Relaxed structures: Pm-3m MgAg(110) on F-43m SiGe(110)

3 cells of MgAg(110) on 2 of SiGe(110), with [1-11] along [001]; the film is strained by −2.8% and −2.8% in the plane and +1.8% along its normal. The learned potential PET-MAD placed the film on the substrate, for up to three pairs of terminations. DFT then relaxed up to 6 Å on each side of the interface, with the rest of the substrate held and the rest of the film rigid, and the same atoms of each slab alone.

The strained slab of Pm-3m MgAg(110) alone (15 Ag and 15 Mg atoms), relaxed in r2SCAN+rVV10:
30
Lattice="0 5.5305 0 -7.8213 0 0 0 0 23.04" pbc="T T F"
Mg -6.199 0.22 6.639
Mg -0.984 2.064 6.639
Mg -3.592 3.904 6.638
Ag -3.59 1.139 6.942
Ag -6.198 2.985 6.942
Ag -0.986 4.829 6.942
Ag -7.503 1.14 9.107
Ag -2.288 2.983 9.107
Ag -4.896 4.826 9.106
Mg -2.289 0.218 9.197
Mg -4.896 2.061 9.196
Mg -7.503 3.905 9.196
Mg -6.201 0.217 11.52
Ag -3.594 1.138 11.52
Mg -0.987 2.06 11.52
Ag -6.201 2.982 11.52
Mg -3.594 3.904 11.52
Ag -0.987 4.825 11.52
Mg -2.288 0.218 13.81
Mg -4.895 2.062 13.81
Mg -7.502 3.905 13.81
Ag -7.505 1.141 13.929
Ag -2.291 2.984 13.929
Ag -4.898 4.828 13.929
Ag -3.587 1.146 16.067
Ag -6.194 2.989 16.067
Ag -0.98 4.833 16.067
Mg -6.196 0.225 16.371
Mg -0.982 2.068 16.371
Mg -3.589 3.911 16.371
